Relaxed structures from a DFT study of these cases:
- bis(cyclopentadienyl)dihydridomolybdenum adsorbed on amorphous MoO3 with 4.1 OH per nm² (a model of molybdenum's native oxide)
- the reaction MoCp2H2 → MoH(C5H5)2* + H* (MoCp2H2 = bis(cyclopentadienyl)dihydridomolybdenum) on amorphous MoO3 with 4.1 OH per nm² (a model of molybdenum's native oxide)
- the reaction O-H* + MoCp2H2 → O-MoH(C5H5)2* + H2 (MoCp2H2 = bis(cyclopentadienyl)dihydridomolybdenum) on amorphous MoO3 with 4.1 OH per nm² (a model of molybdenum's native oxide)
- the reaction O-H* + MoCp2H2 → O-MoH2(C5H5)* + CpH (MoCp2H2 = bis(cyclopentadienyl)dihydridomolybdenum) on amorphous MoO3 with 4.1 OH per nm² (a model of molybdenum's native oxide)

They can include metastable forms and reference structures, such as a clean host or a free molecule. Learned potentials proposed many of the starting structures, and made any amorphous part.

A slab (C10H18Mo25O75), relaxed in r2SCAN+rVV10 with the first 43 atoms held:
128
Lattice="13 0 0 -6.5 11.2583 0 0 0 32.5" pbc="T T F"
O -2.15 4.494 6
O -0.95 9.185 7.228
O 8.567 1.091 7.396
Mo -2.117 4.834 7.626
O -1.539 6.527 7.747
O 6.435 5.624 7.984
O 9.152 5.327 8.115
O -0.499 4.086 8.322
O 10.257 3.019 8.43
O 5.812 8.746 8.506
O 2.169 2.164 8.592
O 3.189 4.625 8.637
Mo -1.074 8.255 8.609
O 0.763 7.199 8.722
Mo 8.962 1.84 8.828
O 2.924 8.847 8.979
O 7.749 3.328 9.081
Mo 7.602 5.463 9.164
O -2.623 8.65 9.317
O 4.824 2.537 9.488
Mo 2.947 3.269 9.6
O 0.022 9.267 9.84
O 9.829 0.616 9.915
O -0.38 1.605 9.936
O 7.693 7.056 9.885
Mo 1.635 8.255 9.87
Mo -0.29 3.282 9.985
O -5.095 9.765 10.029
O 7.378 1.193 10.089
Mo 6.277 8.704 10.109
O -2.503 11.09 10.23
Mo 6.331 2.698 10.397
O 1.331 3.843 10.587
O 6.424 4.612 10.554
O -1.199 6.78 10.633
O 5.244 7.024 10.683
O 5.21 9.742 10.908
Mo -3.538 9.984 10.949
O 9.081 5.018 10.977
O -1.529 3.874 11.064
O 2.178 7.141 11.236
O 3.85 4.557 11.278
O 2.118 9.838 11.312
O 2.985 2.041 11.44
Mo 9.047 0.247 11.628
O 9.105 2.449 11.691
Mo 4.905 5.766 11.892
O -2.707 8.579 12
O 5.976 2.446 12.055
Mo 9.674 4.043 12.278
Mo -1.502 7.223 12.257
O -4.086 10.876 12.355
O 7.11 8.331 12.453
O 10.343 0.181 12.684
O 7.585 0.548 12.829
O 0.15 7.773 12.763
O -2.109 5.718 12.937
Mo 2.755 1.698 13.137
O 6.129 5.194 13.08
O 3.912 6.713 13.098
O 0.804 1.864 13.157
Mo 2.009 7.225 13.199
O 4.566 0.773 13.546
O 11.067 3.015 13.536
O 8.596 4.393 13.605
O 3.234 3.141 13.85
Mo 6.294 1.188 13.948
O 1.525 5.858 14.068
Mo 7.112 8.388 14.184
Mo -0.61 2.145 14.327
O 2.293 8.536 14.273
O -1.88 7.896 14.52
O 6.56 2.816 14.625
O -4.4 9.068 14.825
O 5.781 9.4 14.841
O 2.37 0.755 14.931
Mo 6.722 4.758 14.906
O 7.15 6.732 14.939
H -2.095 10.604 14.952
O 11.8 0.679 15.118
O 6.583 0.169 15.278
H 3.041 9.377 15.482
O -0.011 3.165 15.558
O 5.274 4.915 15.718
O -2.318 10.287 15.847
H -1.002 4.513 15.907
H 8.429 6.801 15.997
H 3.64 6.957 16.098
Mo -2.536 8.272 16.062
O -1.689 5.167 16.179
H 0.969 6.647 16.154
O 8.05 4.53 16.267
O 3.388 9.659 16.364
O -3.715 6.846 16.489
H 1.274 8.963 16.513
Mo -4.098 11.194 16.503
Mo 5.321 10.308 16.586
O -5.852 11.053 16.805
O 10.149 2.771 16.962
Mo 9.774 4.451 16.984
C 1.611 6.788 17.009
C 3.027 6.909 16.985
O -1.298 7.99 17.173
H -0.332 10.505 17.207
H 8.496 0.548 17.348
H 10.897 1.274 17.423
O -3.804 9.382 17.443
O 5.804 8.981 17.527
O 2.993 1.065 17.6
O 11.14 0.367 17.732
H -4.613 8.94 17.731
Mo 2.149 8.864 17.939
C 0.394 10.401 17.997
C 1.611 11.127 18.094
C 3.503 7.003 18.316
C 1.203 6.814 18.368
H 3.677 9.235 18.489
O 9.718 4.898 18.617
H 4.538 7.082 18.606
H 0.182 6.723 18.7
C 0.308 9.553 19.133
C 2.367 6.954 19.177
H -0.507 8.88 19.337
C 2.273 10.753 19.293
H 3.208 11.161 19.639
C 1.469 9.763 19.93
H 2.394 6.978 20.254
H 1.693 9.283 20.869

A slab (C10H18Mo25O75), relaxed in r2SCAN+rVV10 with the first 43 atoms held:
128
Lattice="13 0 0 -6.5 11.2583 0 0 0 32.5" pbc="T T F"
O -2.15 4.494 6
O -0.95 9.185 7.228
O 8.567 1.091 7.396
Mo -2.117 4.834 7.626
O -1.539 6.527 7.747
O 6.435 5.624 7.984
O 9.152 5.327 8.115
O -0.499 4.086 8.322
O 10.257 3.019 8.43
O 5.812 8.746 8.506
O 2.169 2.164 8.592
O 3.189 4.625 8.637
Mo -1.074 8.255 8.609
O 0.763 7.199 8.722
Mo 8.962 1.84 8.828
O 2.924 8.847 8.979
O 7.749 3.328 9.081
Mo 7.602 5.463 9.164
O -2.623 8.65 9.317
O 4.824 2.537 9.488
Mo 2.947 3.269 9.6
O 0.022 9.267 9.84
O 9.829 0.616 9.915
O -0.38 1.605 9.936
O 7.693 7.056 9.885
Mo 1.635 8.255 9.87
Mo -0.29 3.282 9.985
O -5.095 9.765 10.029
O 7.378 1.193 10.089
Mo 6.277 8.704 10.109
O -2.503 11.09 10.23
Mo 6.331 2.698 10.397
O 1.331 3.843 10.587
O 6.424 4.612 10.554
O -1.199 6.78 10.633
O 5.244 7.024 10.683
O 5.21 9.742 10.908
Mo -3.538 9.984 10.949
O 9.081 5.018 10.977
O -1.529 3.874 11.064
O 2.178 7.141 11.236
O 3.85 4.557 11.278
O 2.118 9.838 11.312
O 3.051 2.059 11.453
Mo 9.028 0.249 11.624
O 9.085 2.454 11.7
Mo 4.91 5.761 11.887
O -2.712 8.589 11.977
O 5.967 2.431 12.052
Mo 9.68 4.041 12.273
Mo -1.507 7.233 12.257
O -4.086 10.899 12.349
O 7.13 8.281 12.388
O 10.332 0.197 12.664
O 7.555 0.512 12.847
O 0.155 7.742 12.768
O -2.131 5.743 12.937
O 0.841 1.994 12.988
Mo 2.765 1.69 13.128
O 6.133 5.156 13.087
O 3.904 6.667 13.093
Mo 1.962 7.074 13.209
O 11.103 3.075 13.497
O 4.534 0.755 13.625
O 8.615 4.392 13.614
O 3.267 3.1 13.901
O 1.467 5.598 13.851
Mo 6.292 1.155 13.989
Mo 7.069 8.379 14.122
Mo -0.516 2.233 14.221
O -1.899 8.027 14.454
O 2.19 8.219 14.469
O 6.609 2.806 14.619
O 5.648 9.256 14.681
O -4.512 9.154 14.791
O 11.97 0.711 14.922
O 2.12 0.757 14.9
Mo 6.78 4.746 14.883
O 7.171 6.724 14.89
H -2.249 10.756 14.941
H 2.822 9.513 15.027
O 6.553 0.178 15.333
O 3.292 10.327 15.39
O 0.091 3.222 15.471
H -0.874 4.685 15.74
O 5.355 4.852 15.746
O -2.482 10.399 15.824
H 8.524 6.866 15.948
O -1.599 5.305 15.973
Mo -2.469 8.384 16.039
H 2.679 4.33 16.131
O 8.08 4.592 16.244
Mo 4.86 10.432 16.296
H 3.772 6.781 16.367
O -3.614 6.875 16.424
Mo -4.395 11.076 16.417
O 10.284 2.894 16.662
O -6.112 10.666 16.657
Mo 9.897 4.568 16.811
C 2.343 5.112 16.794
C 2.914 6.411 16.906
O -1.177 8.128 17.065
H 10.708 1.449 17.165
O 4.843 9.074 17.284
O -3.821 9.352 17.408
O 10.936 0.512 17.457
H 4.429 3.002 17.527
O 2.456 0.958 17.604
C 1.24 5.033 17.692
H 0.606 4.173 17.839
H -4.523 8.82 17.796
C 2.161 7.134 17.866
H 6.09 5.003 18.24
H 2.334 8.156 18.163
C 1.126 6.285 18.35
C 4.464 3.486 18.49
O 9.943 4.902 18.463
C 5.339 4.545 18.865
Mo 3.164 5.324 18.915
H 0.372 6.554 19.07
H 2.87 2.411 19.622
C 3.635 3.172 19.605
H 3.668 6.753 19.635
C 5.045 4.889 20.21
H 2.249 5.606 20.291
C 3.995 4.041 20.667
H 5.537 5.652 20.79
H 3.556 4.056 21.65

A slab (C10H18Mo25O75), relaxed in r2SCAN+rVV10 with the first 43 atoms held:
128
Lattice="13 0 0 -6.5 11.2583 0 0 0 32.5" pbc="T T F"
O -2.15 4.494 6
O -0.95 9.185 7.228
O 8.567 1.091 7.396
Mo -2.117 4.834 7.626
O -1.539 6.527 7.747
O 6.435 5.624 7.984
O 9.152 5.327 8.115
O -0.499 4.086 8.322
O 10.257 3.019 8.43
O 5.812 8.746 8.506
O 2.169 2.164 8.592
O 3.189 4.625 8.637
Mo -1.074 8.255 8.609
O 0.763 7.199 8.722
Mo 8.962 1.84 8.828
O 2.924 8.847 8.979
O 7.749 3.328 9.081
Mo 7.602 5.463 9.164
O -2.623 8.65 9.317
O 4.824 2.537 9.488
Mo 2.947 3.269 9.6
O 0.022 9.267 9.84
O 9.829 0.616 9.915
O -0.38 1.605 9.936
O 7.693 7.056 9.885
Mo 1.635 8.255 9.87
Mo -0.29 3.282 9.985
O -5.095 9.765 10.029
O 7.378 1.193 10.089
Mo 6.277 8.704 10.109
O -2.503 11.09 10.23
Mo 6.331 2.698 10.397
O 1.331 3.843 10.587
O 6.424 4.612 10.554
O -1.199 6.78 10.633
O 5.244 7.024 10.683
O 5.21 9.742 10.908
Mo -3.538 9.984 10.949
O 9.081 5.018 10.977
O -1.529 3.874 11.064
O 2.178 7.141 11.236
O 3.85 4.557 11.278
O 2.118 9.838 11.312
O 3.012 2.059 11.426
Mo 9.038 0.25 11.634
O 9.104 2.454 11.715
Mo 4.9 5.768 11.889
O -2.697 8.599 11.996
O 5.993 2.417 12.053
Mo 9.715 4.045 12.253
Mo -1.503 7.238 12.26
O -4.111 10.896 12.34
O 7.214 8.28 12.384
O 10.356 0.196 12.657
O 0.153 7.774 12.758
O 7.599 0.506 12.921
O -2.138 5.742 12.936
O 0.808 1.904 13.026
Mo 2.761 1.673 13.1
O 6.112 5.203 13.112
O 3.861 6.647 13.112
Mo 1.939 7.044 13.199
O 4.509 0.811 13.489
O 11.111 3.086 13.544
O 8.594 4.389 13.6
O 1.391 5.536 13.729
Mo 6.248 1.154 13.949
O 3.2 3.108 13.888
Mo 7.174 8.367 14.119
Mo -0.525 2.195 14.258
O -1.853 7.953 14.519
O 2.156 8.109 14.542
O 6.612 2.782 14.57
O 5.733 9.224 14.684
Mo 6.965 4.713 14.775
O -4.419 9.178 14.805
O 2.234 0.725 14.942
O 7.287 6.714 14.874
O 11.945 0.678 14.958
H 2.855 9.385 15.059
O 6.283 0.22 15.403
O 3.339 10.192 15.426
O 0.165 3.151 15.5
H 2.291 4.603 15.475
H -1.541 10.756 15.726
H -0.777 4.576 15.915
H 4.127 2.965 15.99
O 5.651 4.729 15.958
H 3.908 6.674 16.006
H 8.628 6.747 15.957
O -2.369 10.29 16.048
Mo -2.401 8.287 16.119
O 8.306 4.431 16.197
O -1.466 5.212 16.202
Mo 4.922 10.331 16.301
Mo -4.318 10.982 16.406
C 2.605 4.93 16.455
O -3.54 6.775 16.482
H 3.675 2.633 16.65
O -6.049 10.63 16.631
C 3.432 6.041 16.739
O 10.458 2.768 16.861
Mo 9.984 4.441 16.938
H 7.024 2.492 16.988
O -1.098 8.014 17.132
H 10.801 1.365 17.236
O 4.95 8.957 17.284
O -3.879 9.201 17.414
O 10.998 0.385 17.481
Mo 4.478 4.01 17.465
O 2.546 0.832 17.644
H -4.635 8.644 17.626
C 2.238 4.306 17.695
H 4.963 1.004 17.847
C 6.375 2.731 17.817
H 1.561 3.472 17.8
C 3.652 6.096 18.128
C 5.294 1.939 18.275
C 6.46 3.9 18.636
H 7.211 4.672 18.558
O 9.794 4.799 18.588
H 4.254 6.837 18.633
C 2.885 5.036 18.725
C 4.667 2.618 19.341
C 5.403 3.82 19.578
H 2.796 4.844 19.782
H 3.783 2.28 19.859
H 5.19 4.551 20.343

A slab (C10H18Mo25O75), relaxed in r2SCAN+rVV10 with the first 43 atoms held:
128
Lattice="13 0 0 -6.5 11.2583 0 0 0 32.5" pbc="T T F"
O -2.15 4.494 6
O -0.95 9.185 7.228
O 8.567 1.091 7.396
Mo -2.117 4.834 7.626
O -1.539 6.527 7.747
O 6.435 5.624 7.984
O 9.152 5.327 8.115
O -0.499 4.086 8.322
O 10.257 3.019 8.43
O 5.812 8.746 8.506
O 2.169 2.164 8.592
O 3.189 4.625 8.637
Mo -1.074 8.255 8.609
O 0.763 7.199 8.722
Mo 8.962 1.84 8.828
O 2.924 8.847 8.979
O 7.749 3.328 9.081
Mo 7.602 5.463 9.164
O -2.623 8.65 9.317
O 4.824 2.537 9.488
Mo 2.947 3.269 9.6
O 0.022 9.267 9.84
O 9.829 0.616 9.915
O -0.38 1.605 9.936
O 7.693 7.056 9.885
Mo 1.635 8.255 9.87
Mo -0.29 3.282 9.985
O -5.095 9.765 10.029
O 7.378 1.193 10.089
Mo 6.277 8.704 10.109
O -2.503 11.09 10.23
Mo 6.331 2.698 10.397
O 1.331 3.843 10.587
O 6.424 4.612 10.554
O -1.199 6.78 10.633
O 5.244 7.024 10.683
O 5.21 9.742 10.908
Mo -3.538 9.984 10.949
O 9.081 5.018 10.977
O -1.529 3.874 11.064
O 2.178 7.141 11.236
O 3.85 4.557 11.278
O 2.118 9.838 11.312
O 3.047 2.057 11.453
Mo 9.029 0.25 11.625
O 9.093 2.45 11.693
Mo 4.909 5.762 11.887
O -2.708 8.59 11.978
O 5.968 2.433 12.052
Mo 9.682 4.039 12.269
Mo -1.504 7.231 12.258
O -4.087 10.899 12.349
O 7.137 8.291 12.376
O 10.334 0.194 12.663
O 0.161 7.737 12.766
O 7.562 0.525 12.855
O -2.128 5.74 12.937
O 0.851 2.003 13.017
Mo 2.777 1.69 13.131
O 6.133 5.164 13.084
O 3.901 6.67 13.089
Mo 1.964 7.065 13.212
O 11.107 3.07 13.507
O 4.54 0.744 13.619
O 8.616 4.384 13.606
O 1.464 5.587 13.85
O 3.29 3.1 13.893
Mo 6.29 1.166 13.991
Mo 7.085 8.383 14.11
Mo -0.518 2.229 14.237
O -1.885 8.01 14.448
O 2.182 8.199 14.486
O 6.569 2.824 14.625
O 5.656 9.243 14.68
O -4.504 9.176 14.775
O 11.971 0.697 14.915
O 2.147 0.762 14.921
Mo 6.77 4.755 14.885
O 7.221 6.727 14.863
H -2.225 10.727 14.945
H 2.823 9.494 15.033
O 6.558 0.192 15.336
O 3.299 10.308 15.389
O 0.065 3.202 15.518
H -0.876 4.639 15.829
O 5.366 4.941 15.754
O -2.461 10.37 15.827
H 8.543 6.848 15.91
O -1.589 5.28 16.045
Mo -2.446 8.355 16.04
H 1.886 4.425 16.093
O 8.086 4.576 16.224
Mo 4.869 10.41 16.29
O -3.602 6.85 16.403
Mo -4.379 11.04 16.409
O -6.1 10.647 16.646
O 10.281 2.894 16.74
H 2.158 7.018 16.741
Mo 9.873 4.568 16.844
C 2.509 4.821 16.879
O -1.151 8.093 17.059
H 10.709 1.43 17.172
C 2.651 6.189 17.224
O 4.857 9.063 17.291
O -3.815 9.303 17.391
O 10.957 0.495 17.453
O 2.489 0.88 17.633
H 3.443 2.991 17.742
C 3.339 4.065 17.753
H -4.519 8.759 17.76
H -0.503 3.217 18.246
C 3.572 6.281 18.307
O 9.856 4.933 18.493
H 0.7 6.276 18.536
C 3.998 4.968 18.637
H 3.9 7.194 18.773
Mo 1.737 5.059 19.035
C -0.011 3.563 19.144
H 1.657 2.101 19.375
H 4.703 4.705 19.41
C 1.137 2.97 19.746
H -1.214 5.34 19.732
C -0.377 4.691 19.925
H 1.95 6.415 19.999
C 1.478 3.733 20.9
C 0.541 4.794 21.007
H 2.298 3.539 21.574
H 0.523 5.548 21.777

A slab (C10H18Mo25O75, net moment 2 μB), relaxed in r2SCAN+rVV10 with the first 43 atoms held:
128
Lattice="13 0 0 -6.5 11.2583 0 0 0 32.5" pbc="T T F"
O -2.15 4.494 6
O -0.95 9.185 7.228
O 8.567 1.091 7.396
Mo -2.117 4.834 7.626
O -1.539 6.527 7.747
O 6.435 5.624 7.984
O 9.152 5.327 8.115
O -0.499 4.086 8.322
O 10.257 3.019 8.43
O 5.812 8.746 8.506
O 2.169 2.164 8.592
O 3.189 4.625 8.637
Mo -1.074 8.255 8.609
O 0.763 7.199 8.722
Mo 8.962 1.84 8.828
O 2.924 8.847 8.979
O 7.749 3.328 9.081
Mo 7.602 5.463 9.164
O -2.623 8.65 9.317
O 4.824 2.537 9.488
Mo 2.947 3.269 9.6
O 0.022 9.267 9.84
O 9.829 0.616 9.915
O -0.38 1.605 9.936
O 7.693 7.056 9.885
Mo 1.635 8.255 9.87
Mo -0.29 3.282 9.985
O -5.095 9.765 10.029
O 7.378 1.193 10.089
Mo 6.277 8.704 10.109
O -2.503 11.09 10.23
Mo 6.331 2.698 10.397
O 1.331 3.843 10.587
O 6.424 4.612 10.554
O -1.199 6.78 10.633
O 5.244 7.024 10.683
O 5.21 9.742 10.908
Mo -3.538 9.984 10.949
O 9.081 5.018 10.977
O -1.529 3.874 11.064
O 2.178 7.141 11.236
O 3.85 4.557 11.278
O 2.118 9.838 11.312
O 2.997 2.04 11.441
Mo 9.046 0.247 11.628
O 9.103 2.449 11.688
Mo 4.898 5.77 11.896
O -2.715 8.574 11.991
O 5.977 2.45 12.056
Mo 9.674 4.041 12.277
Mo -1.51 7.221 12.258
O 7.128 8.32 12.438
O -4.081 10.878 12.357
O 10.334 0.183 12.692
O 7.573 0.548 12.814
O 0.143 7.772 12.764
O -2.11 5.715 12.937
Mo 2.756 1.711 13.136
O 0.812 1.88 13.135
O 6.104 5.171 13.082
O 3.904 6.711 13.095
Mo 1.995 7.221 13.2
O 11.07 3.005 13.537
O 4.56 0.789 13.567
O 8.59 4.386 13.597
O 3.238 3.164 13.826
Mo 6.299 1.186 13.954
O 1.519 5.851 14.067
Mo 7.103 8.409 14.17
Mo -0.598 2.141 14.322
O 2.278 8.527 14.275
O -1.913 7.925 14.494
O 6.58 2.795 14.646
O -4.439 9.119 14.842
O 5.707 9.335 14.77
O 2.35 0.795 14.941
Mo 6.737 4.77 14.918
O 7.153 6.751 14.919
H -2.131 10.64 14.921
O 11.839 0.66 15.104
O 6.598 0.155 15.267
O 0 3.165 15.546
H 3.038 9.372 15.487
O 5.328 4.903 15.796
O -2.331 10.32 15.822
H -0.982 4.558 15.869
H 8.429 6.831 15.999
Mo -2.541 8.309 16.048
O -1.667 5.21 16.142
H 3.655 6.981 16.115
H 0.983 6.659 16.162
O 8.095 4.528 16.263
O 3.37 9.67 16.366
O -3.713 6.885 16.486
H 1.267 8.975 16.525
Mo -4.101 11.233 16.518
Mo 5.311 10.31 16.578
O -5.834 11.096 16.852
O 10.217 2.803 16.955
Mo 9.814 4.475 16.973
C 1.623 6.803 17.018
C 3.038 6.93 16.999
O -1.288 8.027 17.141
H -0.332 10.523 17.215
H 8.503 0.565 17.361
H 10.965 1.294 17.444
O -3.789 9.417 17.444
O 5.837 8.968 17.472
O 3.018 1.081 17.622
O 11.12 0.368 17.738
H -4.601 8.979 17.73
Mo 2.152 8.884 17.945
C 0.395 10.419 18.004
C 1.612 11.145 18.104
C 3.51 7.028 18.331
C 1.21 6.832 18.376
H 3.681 9.265 18.487
O 9.767 4.93 18.604
H 4.544 7.111 18.623
H 0.188 6.738 18.705
C 0.31 9.568 19.138
C 2.371 6.978 19.188
H -0.506 8.895 19.341
C 2.273 10.77 19.302
H 3.21 11.177 19.645
C 1.469 9.779 19.937
H 2.395 7.003 20.266
H 1.692 9.297 20.876

A slab (C10H18Mo25O75), relaxed in r2SCAN+rVV10 with the first 43 atoms held:
128
Lattice="13 0 0 -6.5 11.2583 0 0 0 32.5" pbc="T T F"
O -2.15 4.494 6
O -0.95 9.185 7.228
O 8.567 1.091 7.396
Mo -2.117 4.834 7.626
O -1.539 6.527 7.747
O 6.435 5.624 7.984
O 9.152 5.327 8.115
O -0.499 4.086 8.322
O 10.257 3.019 8.43
O 5.812 8.746 8.506
O 2.169 2.164 8.592
O 3.189 4.625 8.637
Mo -1.074 8.255 8.609
O 0.763 7.199 8.722
Mo 8.962 1.84 8.828
O 2.924 8.847 8.979
O 7.749 3.328 9.081
Mo 7.602 5.463 9.164
O -2.623 8.65 9.317
O 4.824 2.537 9.488
Mo 2.947 3.269 9.6
O 0.022 9.267 9.84
O 9.829 0.616 9.915
O -0.38 1.605 9.936
O 7.693 7.056 9.885
Mo 1.635 8.255 9.87
Mo -0.29 3.282 9.985
O -5.095 9.765 10.029
O 7.378 1.193 10.089
Mo 6.277 8.704 10.109
O -2.503 11.09 10.23
Mo 6.331 2.698 10.397
O 1.331 3.843 10.587
O 6.424 4.612 10.554
O -1.199 6.78 10.633
O 5.244 7.024 10.683
O 5.21 9.742 10.908
Mo -3.538 9.984 10.949
O 9.081 5.018 10.977
O -1.529 3.874 11.064
O 2.178 7.141 11.236
O 3.85 4.557 11.278
O 2.118 9.838 11.312
O 3.011 2.059 11.46
Mo 9.032 0.25 11.624
O 9.091 2.458 11.681
Mo 4.885 5.779 11.895
O -2.694 8.599 11.978
O 5.959 2.426 12.053
Mo 9.671 4.037 12.282
Mo -1.499 7.236 12.253
O 7.295 8.309 12.348
O -4.088 10.899 12.355
O 10.328 0.198 12.676
O 0.172 7.743 12.741
O 7.562 0.551 12.829
O 6.129 5.209 13.042
O -2.147 5.762 12.955
Mo 2.719 1.694 13.132
O 0.811 1.972 13.097
O 3.882 6.687 13.107
Mo 1.947 7.036 13.214
O 11.065 3.05 13.529
O 4.52 0.748 13.627
O 8.582 4.362 13.616
O 1.439 5.535 13.769
O 3.265 3.083 13.908
Mo 6.271 1.189 13.952
Mo 7.233 8.377 14.078
Mo -0.591 2.189 14.317
O -1.791 8.075 14.413
O 2.129 8.117 14.549
O 6.492 2.812 14.642
O 5.781 9.243 14.6
O 7.344 6.729 14.817
O -4.359 9.154 14.816
Mo 6.764 4.793 14.866
O 11.906 0.643 15.027
O 2.149 0.746 14.953
H -2.202 10.833 14.956
H 2.801 9.305 15.076
O 6.575 0.181 15.287
O 3.325 10.11 15.446
O -0.029 3.146 15.582
O 5.362 5.032 15.742
H 8.791 6.698 15.813
O -2.394 10.452 15.845
Mo -2.38 8.423 15.988
O 7.959 4.441 16.342
Mo 4.944 10.204 16.251
O -3.421 6.888 16.369
Mo -4.345 11.036 16.433
O 9.96 2.304 16.709
O -6.035 10.56 16.671
O -1.087 8.199 17.042
H 8.322 0.012 17.056
H 7.214 2.324 17.191
O 5.032 8.791 17.156
H 10.758 1.049 17.264
H 5.928 1.604 17.297
H 4.136 2.958 17.321
H -0.769 10.664 17.309
H -2.907 5.668 17.397
O -3.719 9.323 17.438
Mo 9.01 3.492 17.503
O 11.026 0.147 17.598
O 2.515 0.879 17.671
H -4.448 8.748 17.691
H 6.052 4.741 17.9
C 7.774 0.008 17.986
O 10.166 4.874 17.981
C -0.116 10.947 18.118
C 4.656 3.049 18.263
C 5.662 4.004 18.584
Mo 6.633 1.892 18.761
O 8.408 2.954 19.141
C 8.293 0.252 19.281
C 4.434 2.261 19.419
H 9.307 0.55 19.492
H 3.718 1.458 19.47
C -0.448 11.05 19.487
H -1.418 10.847 19.911
C 5.992 3.856 19.96
C 7.233 0.17 20.208
C 5.26 2.772 20.472
H 6.758 4.406 20.482
H 7.307 0.329 21.273
H 5.312 2.387 21.479

A slab (C10H18Mo25O75), relaxed in r2SCAN+rVV10 with the first 43 atoms held:
128
Lattice="13 0 0 -6.5 11.2583 0 0 0 32.5" pbc="T T F"
O -2.15 4.494 6
O -0.95 9.185 7.228
O 8.567 1.091 7.396
Mo -2.117 4.834 7.626
O -1.539 6.527 7.747
O 6.435 5.624 7.984
O 9.152 5.327 8.115
O -0.499 4.086 8.322
O 10.257 3.019 8.43
O 5.812 8.746 8.506
O 2.169 2.164 8.592
O 3.189 4.625 8.637
Mo -1.074 8.255 8.609
O 0.763 7.199 8.722
Mo 8.962 1.84 8.828
O 2.924 8.847 8.979
O 7.749 3.328 9.081
Mo 7.602 5.463 9.164
O -2.623 8.65 9.317
O 4.824 2.537 9.488
Mo 2.947 3.269 9.6
O 0.022 9.267 9.84
O 9.829 0.616 9.915
O -0.38 1.605 9.936
O 7.693 7.056 9.885
Mo 1.635 8.255 9.87
Mo -0.29 3.282 9.985
O -5.095 9.765 10.029
O 7.378 1.193 10.089
Mo 6.277 8.704 10.109
O -2.503 11.09 10.23
Mo 6.331 2.698 10.397
O 1.331 3.843 10.587
O 6.424 4.612 10.554
O -1.199 6.78 10.633
O 5.244 7.024 10.683
O 5.21 9.742 10.908
Mo -3.538 9.984 10.949
O 9.081 5.018 10.977
O -1.529 3.874 11.064
O 2.178 7.141 11.236
O 3.85 4.557 11.278
O 2.118 9.838 11.312
O 3.004 2.054 11.455
Mo 9.02 0.253 11.621
O 9.069 2.456 11.698
Mo 4.899 5.768 11.892
O -2.708 8.593 11.965
O 5.954 2.435 12.052
Mo 9.66 4.042 12.29
Mo -1.499 7.238 12.255
O 7.231 8.268 12.332
O -4.089 10.899 12.356
O 10.308 0.205 12.682
O 0.178 7.731 12.741
O 7.523 0.526 12.826
O -2.147 5.765 12.954
Mo 2.693 1.689 13.126
O 0.8 1.986 13.083
O 6.122 5.165 13.065
O 3.905 6.689 13.087
Mo 1.956 7.047 13.215
O 11.048 3.067 13.537
O 4.539 0.737 13.614
O 8.571 4.391 13.607
O 1.473 5.55 13.804
O 3.276 3.064 13.899
Mo 6.264 1.195 13.954
Mo 7.164 8.378 14.06
Mo -0.59 2.231 14.324
O -1.783 8.102 14.381
O 2.162 8.148 14.521
O 5.744 9.294 14.54
O 6.501 2.868 14.605
O -4.42 9.149 14.743
O 7.257 6.717 14.833
O 2.142 0.742 14.935
Mo 6.754 4.777 14.932
H -2.221 10.808 14.925
O 11.889 0.72 15.086
H 2.824 9.399 15.073
O 6.581 0.252 15.315
O 3.314 10.212 15.432
O -0.01 3.223 15.547
O 5.284 5 15.699
H 8.765 6.737 15.706
O -2.421 10.426 15.81
Mo -2.369 8.403 15.972
O 7.866 4.493 16.286
O -3.433 6.868 16.259
Mo 4.922 10.242 16.279
H 8.411 2.494 16.411
Mo -4.357 11.021 16.416
O -6.055 10.549 16.642
O -1.08 8.148 17.009
O 4.992 8.75 17.041
H 8.152 0.039 17.248
H 4.385 2.959 17.305
H 7.116 2.299 17.449
O -3.738 9.288 17.379
H 9.507 5.775 17.469
H -0.994 10.997 17.465
H 10.85 1.066 17.604
O 10.369 2.476 17.597
O 11.02 0.066 17.688
O 2.492 0.852 17.655
H -4.451 8.719 17.687
Mo 8.908 3.36 17.787
H 6.22 4.797 18.045
C 7.598 0.042 18.175
O 9.443 5.102 18.188
C 4.795 3.089 18.293
C -0.315 11.157 18.285
C 5.75 4.079 18.699
Mo 6.641 1.997 19.078
C 8.137 0.183 19.473
H 3.671 1.617 19.499
C 4.403 2.405 19.471
O 8.398 2.922 19.479
H 9.174 0.384 19.692
C -0.629 11.21 19.672
C 5.909 4.006 20.11
H -1.608 11.072 20.099
C 7.084 0.159 20.413
C 5.102 2.966 20.587
H 6.616 4.578 20.69
H 7.184 0.227 21.484
H 5.031 2.636 21.612
